Relaxed point defects in ZnIn2P4S12 (P2/c)

Each is one defect in a periodic cell, named by the atoms that it adds and removes. Nearby atoms may have rearranged, and its site needn't be the most stable one. Unless it was free, the lattice is the bulk crystal's, which may come from another functional.

S in place of one In atom (In7P16S49Zn4, charge -3), loosely relaxed in r2SCAN+rVV10:
76
Lattice="-12.0762 0 0.0404 -6.0381 10.4698 0.0202 -2.1038 0 -13.0877" pbc="T T T"
S -7.353 0.298 -11.728
S -9.82 8.624 -11.559
S -10.33 1.637 -11.461
S -4.026 1.559 -11.524
S -7.058 3.519 -11.465
S -13.047 6.9 -11.478
S -13.069 3.476 -11.435
S -16.2 5.198 -11.376
S -7.043 6.9 -11.445
S -16.057 8.663 -11.352
S -13.16 0.097 -11.319
S -10.171 5.266 -11.339
P -9.223 0.049 -10.964
P -12.187 5.196 -10.9
P -6.096 5.2 -10.913
P -9.08 10.369 -10.879
S -12.464 9.839 -10.208
In -15.176 3.292 -9.792
In -9.144 3.335 -9.798
Zn -9.518 7.194 -9.707
Zn -14.613 7.258 -9.74
In -18.169 8.776 -9.733
P -12.106 5.232 -8.681
P -6.091 5.199 -8.703
P -15.18 10.441 -8.67
P -9.2 10.427 -8.598
S -11.112 0.171 -8.259
S -8.074 5.218 -8.203
S -14.116 5.268 -8.234
S -8.16 8.666 -8.194
S -14.143 1.602 -8.106
S -8.135 1.635 -8.141
S -11.234 3.527 -8.109
S -5.164 3.515 -8.128
S -17.172 6.887 -8.13
S -11.273 6.977 -8.139
S -14.502 8.71 -7.885
S -10.978 10.328 -7.822
S -5.986 1.726 -4.88
S -9.083 3.505 -4.853
S -3.032 3.495 -4.866
S -6.115 5.181 -4.861
S -15.048 6.884 -4.894
S -9.011 6.893 -4.928
S -12.107 8.831 -4.898
S -6.063 8.829 -4.945
S -15.189 10.413 -4.909
S -9.133 10.426 -4.906
S -12.024 1.724 -4.847
S -12.154 5.18 -4.832
P -8.095 5.229 -4.351
P -11.058 10.449 -4.36
P -14.133 5.218 -4.319
P -17.102 10.446 -4.333
In -8.074 1.575 -3.272
Zn -5.038 3.477 -3.277
In -2.02 1.551 -3.246
Zn -11.089 3.49 -3.237
In -11.079 7.133 -3.218
In -5.045 7.129 -3.248
P -14.068 5.212 -2.112
P -8.028 5.218 -2.144
P -17.141 10.448 -2.097
P -11.113 10.462 -2.125
S -4.111 1.752 -1.663
S -7.063 3.488 -1.653
S -3.976 5.158 -1.662
S -10.14 1.734 -1.632
S -13.09 3.487 -1.618
S -10.002 5.169 -1.625
S -7.095 6.875 -1.553
S -13.042 10.416 -1.583
S -6.976 10.382 -1.563
S -13.144 6.873 -1.525
S -16.097 8.844 -1.52
S -10.089 8.859 -1.516

S in place of one In atom (In7P16S49Zn4, charge -2, atomic moments summing to 0.6 μB), loosely relaxed in r2SCAN+rVV10:
76
Lattice="-12.0762 0 0.0404 -6.0381 10.4698 0.0202 -2.1038 0 -13.0877" pbc="T T T"
S -7.296 0.281 -11.578
S -4.008 1.556 -11.575
S -9.75 8.614 -11.611
S -7.087 3.538 -11.47
S -13.111 6.898 -11.475
S -7.041 6.909 -11.452
S -10.249 1.633 -11.448
S -13.062 3.493 -11.441
S -16.213 5.193 -11.393
S -13.118 0.11 -11.327
S -10.181 5.277 -11.346
S -16.047 8.666 -11.329
P -9.227 0.024 -10.864
P -12.193 5.213 -10.899
P -6.104 5.203 -10.918
P -9.044 10.377 -10.935
S -12.322 9.702 -10.218
In -15.191 3.303 -9.817
In -9.141 3.363 -9.762
Zn -14.673 7.221 -9.702
Zn -9.503 7.181 -9.728
In -18.205 8.763 -9.726
P -6.102 5.21 -8.708
P -12.117 5.251 -8.683
P -9.204 10.456 -8.668
P -15.253 10.446 -8.583
S -11.174 0.16 -8.2
S -8.083 5.248 -8.198
S -14.125 5.267 -8.224
S -11.277 7 -8.163
S -8.218 8.693 -8.181
S -14.154 1.615 -8.134
S -8.152 1.62 -8.107
S -5.179 3.528 -8.135
S -11.234 3.553 -8.103
S -17.191 6.904 -8.13
S -11.04 10.443 -7.968
S -14.485 8.727 -7.88
S -12.024 1.719 -4.854
S -5.994 1.714 -4.873
S -3.033 3.489 -4.862
S -6.115 5.189 -4.864
S -15.064 6.876 -4.903
S -9.026 6.884 -4.928
S -12.1 8.815 -4.904
S -6.049 8.82 -4.949
S -15.179 10.416 -4.893
S -9.139 10.412 -4.913
S -9.082 3.496 -4.843
S -12.153 5.192 -4.837
P -8.097 5.223 -4.352
P -11.06 10.439 -4.358
P -14.133 5.219 -4.32
P -17.097 10.442 -4.333
In -2.018 1.558 -3.266
Zn -5.043 3.476 -3.274
In -5.041 7.122 -3.252
In -8.07 1.568 -3.249
Zn -11.087 3.48 -3.237
In -11.077 7.121 -3.223
P -14.062 5.214 -2.115
P -8.021 5.216 -2.147
P -17.144 10.443 -2.101
P -11.103 10.45 -2.127
S -4.095 1.733 -1.659
S -7.053 3.485 -1.654
S -3.966 5.168 -1.651
S -10.138 1.726 -1.626
S -13.086 3.486 -1.626
S -9.997 5.174 -1.625
S -7.079 6.871 -1.56
S -13.023 10.409 -1.556
S -6.985 10.389 -1.585
S -13.125 6.875 -1.536
S -16.114 8.83 -1.519
S -10.076 8.839 -1.531

S in place of one P atom (In8P15S49Zn4, charge +3), loosely relaxed in r2SCAN+rVV10:
76
Lattice="-12.0762 0 0.0404 -6.0381 10.4698 0.0202 -2.1038 0 -13.0877" pbc="T T T"
P -3.014 0.061 -11.952
S -4.209 1.627 -11.56
S -7.128 0.144 -11.466
S -13.121 3.56 -11.485
S -7.085 3.657 -11.497
S -10.201 5.181 -11.496
S -13.143 6.962 -11.486
S -9.983 8.747 -11.531
S -13.175 0.302 -11.378
S -10.091 1.656 -11.45
S -16.263 5.432 -11.444
S -16.042 8.751 -11.392
S -7.181 7.051 -11.345
P -12.175 5.25 -10.959
P -9.057 0.039 -10.896
P -6.142 5.308 -10.91
In -15.219 3.48 -9.972
In -12.097 8.852 -9.964
Zn -9.138 6.686 -9.928
In -18.129 8.947 -9.832
In -9.073 3.309 -9.74
Zn -15.144 7.068 -9.709
P -12.09 5.276 -8.752
P -9.074 0.009 -8.664
P -6.037 5.31 -8.706
S -11.014 7.028 -8.361
S -4.98 0.349 -8.303
S -13.98 1.701 -8.186
S -5.065 3.634 -8.197
S -14.059 5.312 -8.212
S -8.013 5.294 -8.153
S -14.089 8.757 -8.181
S -11.008 0.024 -8.096
S -8.051 1.627 -8.05
S -11.16 3.64 -8.094
S -17.186 7.057 -8.146
S -8.24 8.854 -8.07
S -3.067 0.149 -8
S -12.139 8.791 -4.964
S -6.06 1.679 -4.869
S -3.129 3.519 -4.882
S -12.214 5.168 -4.85
S -9.078 6.822 -4.916
S -9.176 10.388 -4.864
S -9.141 3.43 -4.765
S -6.164 5.16 -4.833
S -15.123 6.906 -4.842
S -15.329 10.309 -4.7
S -12.088 1.669 -4.598
S -6.262 8.801 -4.59
P -14.183 5.232 -4.31
P -8.141 5.173 -4.306
P -11.14 10.408 -4.347
P -17.216 10.375 -4.046
In -2.188 1.717 -3.265
Zn -5.158 3.468 -3.281
In -11.128 7.079 -3.252
In -8.109 1.531 -3.168
Zn -11.085 3.506 -3.147
In -5.043 7.043 -3.125
P -14.09 5.198 -2.1
P -8.054 5.174 -2.099
P -11.122 10.382 -2.117
P -17.046 10.393 -1.786
S -4.146 1.683 -1.626
S -7.06 3.443 -1.621
S -13.115 3.457 -1.612
S -10.037 5.143 -1.584
S -3.982 5.108 -1.594
S -10.043 8.785 -1.594
S -13.134 6.849 -1.526
S -7.115 6.82 -1.485
S -13.034 10.311 -1.534
S -10.097 1.695 -1.407
S -16.055 8.736 -1.322
S -6.957 10.362 -1.138

S in place of one P atom (In8P15S49Zn4, charge -1), loosely relaxed in r2SCAN+rVV10:
76
Lattice="-12.0762 0 0.0404 -6.0381 10.4698 0.0202 -2.1038 0 -13.0877" pbc="T T T"
S -7.143 3.617 -11.587
S -10.087 1.558 -11.493
S -4.069 1.718 -11.478
S -16.336 5.306 -11.515
S -7.163 7.019 -11.454
S -13.202 0.125 -11.442
S -10.243 5.234 -11.355
S -10.075 8.84 -11.42
S -13.181 10.451 -11.419
S -13.061 3.562 -11.257
S -16.083 8.667 -11.312
S -13.087 6.949 -11.223
P -6.186 5.273 -10.974
P -3.051 0.088 -10.902
P -15.098 10.428 -10.855
P -12.167 5.224 -10.681
Zn -9.118 6.953 -9.968
In -9.041 3.297 -9.835
In -18.202 8.927 -9.767
In -15.276 3.425 -9.69
Zn -15.204 6.939 -9.7
In -12.082 8.884 -9.658
P -6.165 5.247 -8.756
P -3.055 0.104 -8.666
P -15.134 10.461 -8.625
S -11.938 5.258 -8.375
S -14.611 5.269 -8.272
S -8.127 5.307 -8.269
S -10.774 7.109 -8.271
S -5.418 3.49 -8.215
S -17.348 7.006 -8.163
S -8.129 8.857 -8.15
S -11.022 0.058 -8.101
S -4.99 0.162 -8.121
S -8.016 1.601 -8.132
S -14.123 1.731 -8.069
S -10.961 3.528 -8.114
S -14.205 8.715 -8.095
S -12.033 1.717 -4.859
S -6.003 1.711 -4.879
S -3.054 3.488 -4.886
S -12.168 5.188 -4.877
S -6.124 5.186 -4.879
S -15.079 6.889 -4.927
S -9.03 6.876 -4.947
S -12.109 8.817 -4.943
S -6.077 8.823 -4.944
S -15.19 10.4 -4.9
S -9.152 10.401 -4.932
S -9.083 3.484 -4.846
P -14.151 5.223 -4.365
P -8.102 5.216 -4.362
P -11.07 10.433 -4.368
P -17.11 10.439 -4.337
In -2.038 1.56 -3.286
Zn -11.082 3.472 -3.252
Zn -5.045 3.466 -3.285
In -11.09 7.112 -3.266
In -5.053 7.117 -3.276
In -8.071 1.55 -3.249
P -14.071 5.218 -2.157
P -8.038 5.211 -2.156
P -17.154 10.442 -2.107
P -11.111 10.431 -2.138
S -4.104 1.712 -1.66
S -13.098 3.49 -1.659
S -7.062 3.482 -1.668
S -3.977 5.168 -1.689
S -10.141 1.721 -1.632
S -10.018 5.167 -1.643
S -13.129 6.878 -1.574
S -7.098 6.87 -1.571
S -10.079 8.812 -1.571
S -13.028 10.379 -1.566
S -6.997 10.402 -1.585
S -16.124 8.823 -1.538

S in place of one P atom (In8P15S49Zn4, charge -3), relaxed in r2SCAN+rVV10:
76
Lattice="-12.0762 0 0.0404 -6.0381 10.4698 0.0202 -2.1038 0 -13.0877" pbc="T T T"
S -3.878 1.765 -11.839
S -10.156 8.915 -11.753
S -6.904 6.936 -11.68
S -19.231 10.437 -11.679
S -12.991 3.703 -11.511
S -7.183 0.106 -11.377
S -7.017 3.524 -11.417
S -16.184 5.315 -11.369
S -10.151 1.689 -11.304
S -10.11 5.371 -11.321
S -13.097 7.073 -11.272
S -16.117 8.797 -11.219
P -3.024 0.106 -10.893
P -6.101 5.24 -10.933
P -9.075 0.064 -10.788
P -12.118 5.346 -10.824
Zn -8.963 7.321 -10.462
In -15.211 3.305 -9.933
In -9.043 3.415 -9.68
In -11.778 8.894 -9.713
In -18.388 9.114 -9.702
Zn -15.129 7.087 -9.59
P -6.035 5.279 -8.707
P -9.124 0.034 -8.562
P -12.118 5.305 -8.61
S -8.352 8.452 -8.606
S -5.169 0.556 -8.531
S -14.004 1.624 -8.508
S -14.119 5.255 -8.197
S -17.177 7.045 -8.213
S -11.189 3.609 -8.087
S -5.01 3.686 -8.097
S -7.956 5.174 -8.092
S -14.127 8.806 -8.078
S -11.057 0.064 -8.007
S -11.159 6.962 -8.007
S -8.18 1.695 -7.946
S -3.5 0.903 -7.459
S -6.086 8.765 -4.956
S -15.1 6.776 -4.94
S -9.053 6.792 -4.937
S -12.139 8.767 -4.861
S -15.214 10.347 -4.875
S -5.968 1.633 -4.815
S -12.09 1.652 -4.83
S -9.102 3.411 -4.817
S -3.062 3.392 -4.838
S -12.179 5.118 -4.828
S -6.141 5.101 -4.838
S -9.145 10.162 -4.599
P -14.162 5.135 -4.323
P -8.123 5.144 -4.332
P -17.139 10.387 -4.32
P -11.093 10.351 -4.216
In -5.076 7.058 -3.269
In -8.097 1.499 -3.218
In -2.067 1.516 -3.162
Zn -11.13 3.408 -3.234
Zn -5.063 3.401 -3.204
In -11.096 7.061 -3.206
P -14.099 5.157 -2.119
P -8.056 5.175 -2.127
P -17.183 10.378 -2.092
P -11.193 10.384 -1.997
S -10.187 1.672 -1.624
S -7.094 3.447 -1.61
S -13.107 3.452 -1.592
S -10.033 5.132 -1.611
S -4.002 5.1 -1.647
S -7.128 6.845 -1.564
S -16.132 8.76 -1.556
S -7.014 10.308 -1.556
S -4.16 1.663 -1.544
S -13.176 6.82 -1.531
S -10.21 8.743 -1.41
S -13.117 10.387 -1.447

S in place of one P atom (In8P15S49Zn4, charge +2, atomic moments summing to 0.7 μB), loosely relaxed in r2SCAN+rVV10:
76
Lattice="-12.0762 0 0.0404 -6.0381 10.4698 0.0202 -2.1038 0 -13.0877" pbc="T T T"
P -3.021 0.059 -11.978
S -4.197 1.634 -11.616
S -9.998 8.749 -11.59
S -7.159 0.133 -11.487
S -13.176 0.281 -11.453
S -13.106 3.593 -11.515
S -7.068 3.626 -11.491
S -10.182 5.234 -11.472
S -13.125 6.99 -11.463
S -10.12 1.656 -11.444
S -16.241 5.378 -11.429
S -7.148 7.022 -11.379
S -16.078 8.753 -11.378
P -12.164 5.268 -10.953
P -9.078 0.038 -10.902
P -6.128 5.287 -10.918
In -15.184 3.412 -9.936
Zn -9.109 6.788 -9.899
In -12.067 8.897 -9.94
In -9.075 3.327 -9.761
In -18.169 8.955 -9.812
Zn -15.132 7.057 -9.722
P -9.083 0.011 -8.672
P -12.087 5.281 -8.748
P -6.022 5.292 -8.714
S -4.992 0.319 -8.382
S -13.955 1.67 -8.309
S -11.031 7.027 -8.331
S -5.067 3.614 -8.188
S -14.057 5.301 -8.216
S -8.002 5.292 -8.173
S -17.162 7.034 -8.165
S -14.098 8.76 -8.192
S -8.217 8.763 -8.238
S -11.01 0.026 -8.091
S -8.051 1.632 -8.08
S -11.153 3.639 -8.111
S -3.062 0.111 -7.942
S -9.084 6.827 -4.91
S -12.12 8.807 -4.91
S -6.029 1.682 -4.828
S -9.131 3.434 -4.77
S -3.12 3.498 -4.828
S -12.212 5.169 -4.818
S -6.163 5.157 -4.828
S -15.117 6.887 -4.843
S -6.218 8.801 -4.671
S -15.311 10.33 -4.724
S -9.148 10.356 -4.717
S -12.103 1.679 -4.613
P -14.183 5.219 -4.284
P -8.142 5.181 -4.308
P -11.115 10.416 -4.272
P -17.208 10.39 -4.096
In -8.101 1.536 -3.175
In -2.177 1.688 -3.173
Zn -11.09 3.493 -3.157
Zn -5.144 3.469 -3.242
In -11.123 7.093 -3.218
In -5.053 7.052 -3.153
P -14.099 5.209 -2.076
P -8.059 5.188 -2.103
P -11.164 10.398 -2.046
P -17.066 10.399 -1.842
S -4.178 1.696 -1.559
S -13.113 3.474 -1.58
S -7.076 3.459 -1.609
S -3.994 5.131 -1.58
S -10.041 5.15 -1.586
S -7.123 6.841 -1.507
S -13.145 6.859 -1.501
S -10.115 8.786 -1.501
S -13.086 10.342 -1.498
S -10.124 1.703 -1.443
S -16.078 8.746 -1.357
S -6.977 10.349 -1.213

S in place of one P atom (In8P15S49Zn4, charge -2, atomic moments summing to 0.6 μB), loosely relaxed in r2SCAN+rVV10:
76
Lattice="-12.0762 0 0.0404 -6.0381 10.4698 0.0202 -2.1038 0 -13.0877" pbc="T T T"
S -3.909 1.671 -11.661
S -6.911 6.934 -11.681
S -10.155 8.921 -11.69
S -19.204 10.458 -11.627
S -13.01 3.681 -11.491
S -7.16 0.136 -11.371
S -7.03 3.528 -11.418
S -16.191 5.313 -11.378
S -10.133 5.335 -11.36
S -10.13 1.703 -11.344
S -13.11 7.063 -11.316
S -16.066 8.797 -11.27
P -6.106 5.234 -10.936
P -2.947 0.038 -10.803
P -9.066 0.085 -10.807
P -12.136 5.339 -10.841
Zn -8.997 7.258 -10.506
In -15.216 3.368 -9.901
In -18.28 9.012 -9.767
In -9.069 3.434 -9.681
In -11.877 8.923 -9.733
Zn -15.12 7.101 -9.618
S -8.382 8.586 -8.751
P -6.048 5.294 -8.713
P -9.153 0.057 -8.582
P -12.119 5.339 -8.628
S -5.221 0.547 -8.468
S -14.07 1.595 -8.549
S -14.12 5.292 -8.193
S -17.176 7.057 -8.216
S -11.093 0.073 -8.059
S -11.193 3.655 -8.07
S -5.043 3.7 -8.082
S -7.98 5.268 -8.13
S -11.159 7.015 -8.06
S -14.157 8.823 -8.091
S -8.215 1.717 -7.953
S -3.507 0.828 -7.447
S -6.081 8.76 -4.954
S -15.095 6.771 -4.916
S -9.063 6.788 -4.928
S -15.209 10.345 -4.882
S -5.954 1.627 -4.805
S -12.088 1.65 -4.829
S -9.087 3.405 -4.815
S -3.056 3.385 -4.821
S -12.172 5.117 -4.806
S -6.136 5.106 -4.839
S -12.132 8.761 -4.839
S -9.13 10.15 -4.577
P -14.155 5.126 -4.305
P -8.118 5.144 -4.332
P -17.133 10.385 -4.325
P -11.081 10.344 -4.202
In -5.076 7.054 -3.267
In -8.085 1.488 -3.221
In -2.054 1.509 -3.152
Zn -11.105 3.396 -3.241
Zn -5.052 3.39 -3.194
In -11.092 7.056 -3.187
P -14.095 5.152 -2.101
P -8.046 5.166 -2.128
P -17.169 10.372 -2.098
P -11.184 10.38 -1.986
S -10.169 1.662 -1.626
S -13.104 3.442 -1.584
S -7.084 3.44 -1.614
S -10.025 5.118 -1.612
S -4.001 5.101 -1.643
S -7.123 6.843 -1.57
S -16.109 8.757 -1.57
S -4.146 1.658 -1.535
S -13.167 6.816 -1.521
S -6.994 10.308 -1.542
S -10.201 8.739 -1.4
S -13.109 10.382 -1.446

One Zn vacancy (In16P32S96Zn7, charge -2), relaxed in r2SCAN+rVV10:
151
Lattice="12.0762 -10.4698 -0.0404 -12.0762 -10.4698 0.0404 9.9723 0 -13.128" pbc="T T T"
S 11.027 -6.85 -11.566
S 7.985 -19.246 -11.526
S 4.942 -17.363 -11.525
S 11.061 -17.365 -11.527
S 7.86 -15.672 -11.529
S 11.054 -14.005 -11.539
S 14.035 -12.192 -11.478
S 8.074 -12.137 -11.529
S 4.934 -10.458 -11.491
S -1.151 -10.381 -11.497
S 10.932 -10.376 -11.502
S 16.937 -10.391 -11.544
S 1.972 -8.854 -11.527
S 7.987 -8.772 -11.535
S 13.977 -8.839 -11.548
S 5.027 -6.879 -11.504
S 13.94 -5.166 -11.487
S 10.988 -3.466 -11.456
S 8.033 -1.683 -11.451
S 13.996 -15.694 -11.445
S 4.955 -13.975 -11.422
S 2.014 -12.197 -11.432
S 7.917 -5.148 -11.445
S 4.954 -3.483 -11.424
P 5.941 -15.717 -10.954
P 11.981 -15.681 -10.967
P 15.008 -10.463 -10.98
P 8.993 -10.434 -10.973
P 11.967 -5.2 -10.978
P 3.021 -10.462 -10.947
P -3.075 -10.393 -10.924
P 5.937 -5.205 -10.931
In 8.986 -17.399 -9.853
Zn 14.972 -13.943 -9.88
In 11.837 -12.145 -9.867
In 8.987 -7.123 -9.852
In 15.03 -7.135 -9.878
Zn 8.984 -3.442 -9.859
Zn 3 -13.943 -9.826
In 6.135 -12.145 -9.836
In -0.058 -12.001 -9.827
In 2.941 -7.134 -9.825
In 5.953 -1.531 -9.837
P 12.031 -15.718 -8.751
P 14.953 -10.462 -8.756
P 12.034 -5.204 -8.774
P 5.991 -15.68 -8.738
P 2.966 -10.462 -8.723
P -3.104 -10.393 -8.7
P 8.98 -10.434 -8.729
P 6.006 -5.2 -8.728
S 3.976 -15.696 -8.262
S 13.02 -13.976 -8.282
S 15.958 -12.197 -8.27
S 10.054 -5.147 -8.264
S 6.987 -3.466 -8.252
S 6.911 -17.364 -8.179
S 10.113 -15.672 -8.177
S 0.944 -13.953 -8.241
S 6.919 -14.005 -8.163
S -2.14 -12.154 -8.216
S 3.937 -12.193 -8.225
S 9.899 -12.136 -8.172
S 13.04 -10.459 -8.212
S 1.036 -10.393 -8.16
S 7.04 -10.378 -8.2
S 16.002 -8.853 -8.176
S 3.997 -8.838 -8.155
S 9.987 -8.773 -8.167
S 12.942 -6.878 -8.201
S 4.033 -5.167 -8.219
S -5.029 -10.382 -8.128
S -2.089 -8.776 -8.138
S 0.952 -6.894 -8.138
S 6.944 -6.851 -8.14
S -3.006 -14.06 -4.953
S 3.031 -14.063 -4.971
S 9.071 -14.063 -4.996
S -0.032 -12.114 -4.962
S 6.007 -12.109 -4.988
S 12.039 -12.114 -5.004
S 2.924 -10.541 -4.958
S 8.961 -10.536 -4.978
S 14.998 -10.545 -4.997
S 3.031 -3.59 -4.971
S 2.986 -17.45 -4.881
S -0.092 -15.753 -4.882
S 5.945 -15.759 -4.903
S -6.073 -12.114 -4.942
S -3.116 -10.54 -4.939
S -6.003 -8.752 -4.869
S 0.036 -8.751 -4.893
S 12.113 -8.752 -4.929
S 6.075 -8.747 -4.905
S -3.052 -6.979 -4.86
S 2.988 -6.977 -4.881
S 9.026 -6.976 -4.903
S -0.089 -5.287 -4.877
S 5.945 -5.283 -4.9
P -2.073 -15.719 -4.369
P 3.965 -15.722 -4.389
P -5.035 -10.498 -4.372
P 1.004 -10.497 -4.393
P 7.043 -10.495 -4.411
P 13.079 -10.5 -4.433
P -2.074 -5.251 -4.37
P 3.964 -5.248 -4.389
In 4.002 -19.387 -3.288
Zn 0.983 -17.459 -3.279
In -5.052 -13.816 -3.256
In 0.983 -13.816 -3.27
In 7.02 -13.816 -3.305
In -2.035 -8.913 -3.268
In 4.002 -8.915 -3.288
In 10.039 -8.913 -3.307
Zn -5.052 -6.989 -3.262
Zn 0.982 -6.989 -3.281
Zn 7.025 -6.989 -3.299
In 0.978 -3.346 -3.279
P -1.999 -15.721 -2.165
P 4.038 -15.723 -2.186
P 0.959 -10.495 -2.165
P 6.997 -10.496 -2.182
P 13.036 -10.497 -2.204
P -2 -5.25 -2.166
P 4.039 -5.248 -2.186
P -5.077 -10.499 -2.143
S 1.93 -19.221 -1.669
S 5.017 -17.451 -1.697
S -1.021 -17.449 -1.678
S -3.984 -15.76 -1.658
S 2.058 -15.762 -1.673
S 7.967 -8.75 -1.685
S 1.928 -8.746 -1.673
S -1.023 -6.977 -1.675
S 5.015 -6.977 -1.697
S -3.981 -5.286 -1.653
S 2.058 -5.286 -1.675
S -1.067 -14.064 -1.578
S 4.973 -14.065 -1.603
S -4.038 -12.113 -1.572
S 1.994 -12.108 -1.588
S 8.034 -12.113 -1.613
S -6.996 -10.547 -1.577
S -0.959 -10.538 -1.596
S 5.078 -10.543 -1.616
S 11.118 -10.542 -1.636
S -4.109 -8.751 -1.649
S -1.066 -3.591 -1.581
S 4.974 -3.591 -1.603
S 1.998 -1.643 -1.594
